Relaxed structures: P2/c MgWO4(010) on Pm-3m Ca3SnO(100)

2 cells of MgWO4(010) on 2 of Ca3SnO(100), with [100] along [001]; the film is strained by +3.3% and −2.0% in the plane and −0.3% along its normal. The learned potential PET-MAD placed the film on the substrate, for up to three pairs of terminations. DFT then relaxed up to 6 Å on each side of the interface, with the rest of the substrate held and the rest of the film rigid, and the same atoms of each slab alone.

The interface (30 Ca, 16 Mg, 74 O, 10 Sn and 16 W atoms), relaxed in r2SCAN+rVV10:
146
Lattice="0 4.8088 0 -9.6175 0 0 0 0 60.48" pbc="T T F"
O -2.347 2.407 6.803
Ca -2.869 4.805 6.817
Ca -0.239 2.405 6.853
Sn -0.009 0.001 8.931
Ca -6.953 2.404 9.035
Ca -2.686 2.403 9.089
Sn -4.825 0 9.266
O -7.233 2.403 11.443
Ca -0.005 2.406 11.368
Ca -7.229 0.001 11.455
Ca -2.39 0.001 11.494
O -2.388 2.403 11.52
Ca -4.811 2.406 11.582
Sn -4.809 0 13.88
Sn 0 0 13.88
Ca -7.213 2.404 13.88
Ca -2.404 2.404 13.88
Ca -7.213 0 16.284
Ca -2.404 0 16.284
O -7.213 2.404 16.284
Ca -4.809 2.404 16.284
O -2.404 2.404 16.284
Ca 0 2.404 16.284
Sn -4.809 0 18.689
Sn 0 0 18.689
Ca -7.213 2.404 18.689
Ca -2.404 2.404 18.689
Ca -7.213 0 21.093
Ca -2.404 0 21.093
O -7.213 2.404 21.093
Ca -4.809 2.404 21.093
O -2.404 2.404 21.093
Ca 0 2.404 21.093
Sn -4.809 0 23.497
Sn 0 0 23.497
Ca -7.213 2.404 23.497
Ca -2.404 2.404 23.497
Ca -9.614 2.404 25.808
O -7.205 2.403 25.877
O -2.411 2.402 25.912
Ca -7.182 4.808 25.903
Ca -2.428 4.807 25.914
Ca -4.811 2.398 26.016
Sn -0.01 0.005 28.064
Ca -7.461 2.412 28.337
Ca -2.169 2.406 28.329
Sn -4.806 4.775 28.367
Ca -5.018 2.304 30.571
Ca -7.663 4.792 30.596
O -7.216 2.473 30.719
O -5.79 0.769 32.238
O -8.992 3.848 32.336
O -1.06 1.258 32.447
O -4.124 3.361 32.448
Mg -7.54 2.437 32.706
Mg -2.559 2.336 33.224
W -0.216 0.104 33.505
W -4.992 4.584 33.511
O -3.537 0.872 33.983
O -8.296 1.095 33.963
O -6.533 3.611 33.972
O -1.647 3.799 34.022
O -5.861 0.894 35.107
O -8.934 3.793 35.145
O -1.141 1.076 35.179
O -4.051 3.609 35.178
W -7.404 4.749 35.638
W -2.596 4.741 35.676
Mg -5.019 2.307 36.426
Mg -0.17 2.378 36.43
O -8.106 1.193 36.712
O -3.345 1.16 36.745
O -6.681 3.517 36.719
O -1.846 3.53 36.757
O -5.704 1.166 38.08
O -0.895 1.166 38.08
O -9.097 3.528 38.082
O -4.288 3.528 38.082
Mg -7.402 2.343 38.394
Mg -2.594 2.343 38.394
W -4.998 4.75 39.183
W -0.19 4.75 39.183
O -8.279 0.973 39.638
O -3.47 0.973 39.638
O -6.527 3.719 39.633
O -1.718 3.719 39.633
O -5.873 0.97 40.828
O -1.064 0.97 40.828
O -8.931 3.718 40.829
O -4.123 3.718 40.829
W -7.403 4.75 41.282
W -2.594 4.75 41.282
Mg -4.997 2.344 42.07
Mg -0.188 2.344 42.07
O -8.108 1.165 42.384
O -3.299 1.165 42.384
O -6.692 3.527 42.383
O -1.884 3.527 42.383
O -5.704 1.166 43.716
O -0.895 1.166 43.716
O -9.097 3.528 43.718
O -4.288 3.528 43.718
Mg -7.402 2.343 44.031
Mg -2.594 2.343 44.031
W -4.998 4.75 44.819
W -0.19 4.75 44.819
O -8.279 0.973 45.274
O -3.47 0.973 45.274
O -6.527 3.719 45.269
O -1.718 3.719 45.269
O -5.873 0.97 46.464
O -1.064 0.97 46.464
O -8.931 3.718 46.466
O -4.123 3.718 46.466
W -7.403 4.75 46.918
W -2.594 4.75 46.918
Mg -4.997 2.344 47.706
Mg -0.188 2.344 47.706
O -8.108 1.165 48.02
O -3.299 1.165 48.02
O -6.692 3.527 48.019
O -1.884 3.527 48.019
O -5.727 1.171 49.348
O -0.918 1.171 49.348
O -9.075 3.523 49.35
O -4.266 3.523 49.35
Mg -7.402 2.344 49.688
Mg -2.594 2.344 49.688
W -4.998 4.751 50.427
W -0.189 4.751 50.427
O -8.317 0.982 50.923
O -3.508 0.982 50.923
O -6.492 3.715 50.919
O -1.683 3.715 50.919
O -5.925 0.985 52.088
O -1.116 0.985 52.088
O -8.882 3.708 52.089
O -4.073 3.708 52.089
W -7.402 4.749 52.629
W -2.593 4.749 52.629
Mg -4.997 2.344 53.095
Mg -0.188 2.344 53.095
O -8.275 1.087 53.672
O -3.467 1.087 53.672
O -6.526 3.602 53.669
O -1.717 3.602 53.669

The strained slab of P2/c MgWO4(010) alone (16 Mg, 64 O and 16 W atoms), relaxed in r2SCAN+rVV10:
96
Lattice="0 4.8088 0 -9.6175 0 0 0 0 34.56" pbc="T T F"
O -5.86 1.085 6.653
O -1.051 1.085 6.653
O -8.942 3.598 6.654
O -4.134 3.598 6.654
Mg -7.401 2.342 7.21
Mg -2.592 2.342 7.21
W -4.997 4.747 7.703
W -0.188 4.747 7.703
O -8.32 0.983 8.233
O -3.512 0.983 8.233
O -6.482 3.701 8.233
O -1.673 3.701 8.233
O -5.898 0.97 9.402
O -1.09 0.97 9.402
O -8.903 3.713 9.403
O -4.095 3.713 9.403
W -7.401 4.746 9.887
W -2.592 4.746 9.887
Mg -4.996 2.341 10.637
Mg -0.187 2.341 10.637
O -8.128 1.165 10.969
O -3.319 1.165 10.969
O -6.673 3.518 10.968
O -1.864 3.518 10.968
O -5.702 1.161 12.31
O -0.894 1.161 12.31
O -9.095 3.523 12.311
O -4.287 3.523 12.311
Mg -7.401 2.338 12.624
Mg -2.592 2.338 12.624
W -4.997 4.745 13.412
W -0.188 4.745 13.412
O -8.278 0.968 13.867
O -3.469 0.968 13.867
O -6.526 3.714 13.863
O -1.717 3.714 13.863
O -5.872 0.966 15.058
O -1.063 0.966 15.058
O -8.93 3.713 15.059
O -4.121 3.713 15.059
W -7.402 4.745 15.511
W -2.593 4.745 15.511
Mg -4.996 2.339 16.299
Mg -0.187 2.339 16.299
O -8.107 1.16 16.614
O -3.298 1.16 16.614
O -6.691 3.522 16.612
O -1.882 3.522 16.612
O -5.702 1.161 17.946
O -0.894 1.161 17.946
O -9.095 3.523 17.947
O -4.287 3.523 17.947
Mg -7.401 2.338 18.26
Mg -2.592 2.338 18.26
W -4.997 4.745 19.049
W -0.188 4.745 19.049
O -8.278 0.968 19.504
O -3.469 0.968 19.504
O -6.526 3.714 19.499
O -1.717 3.714 19.499
O -5.872 0.966 20.694
O -1.063 0.966 20.694
O -8.93 3.713 20.695
O -4.121 3.713 20.695
W -7.402 4.745 21.147
W -2.593 4.745 21.147
Mg -4.996 2.339 21.936
Mg -0.187 2.339 21.936
O -6.691 3.522 22.248
O -1.882 3.522 22.248
O -8.107 1.16 22.25
O -3.298 1.16 22.25
O -5.726 1.166 23.578
O -0.917 1.166 23.578
O -9.073 3.518 23.58
O -4.265 3.518 23.58
Mg -7.401 2.339 23.917
Mg -2.592 2.339 23.917
W -4.996 4.746 24.657
W -0.188 4.746 24.657
O -6.491 3.71 25.148
O -1.682 3.71 25.148
O -8.315 0.977 25.152
O -3.506 0.977 25.152
O -5.923 0.98 26.318
O -1.115 0.98 26.318
O -8.881 3.703 26.318
O -4.072 3.703 26.318
W -7.401 4.744 26.858
W -2.592 4.744 26.858
Mg -4.995 2.339 27.325
Mg -0.187 2.339 27.325
O -8.274 1.083 27.901
O -3.465 1.083 27.901
O -6.524 3.597 27.899
O -1.716 3.597 27.899
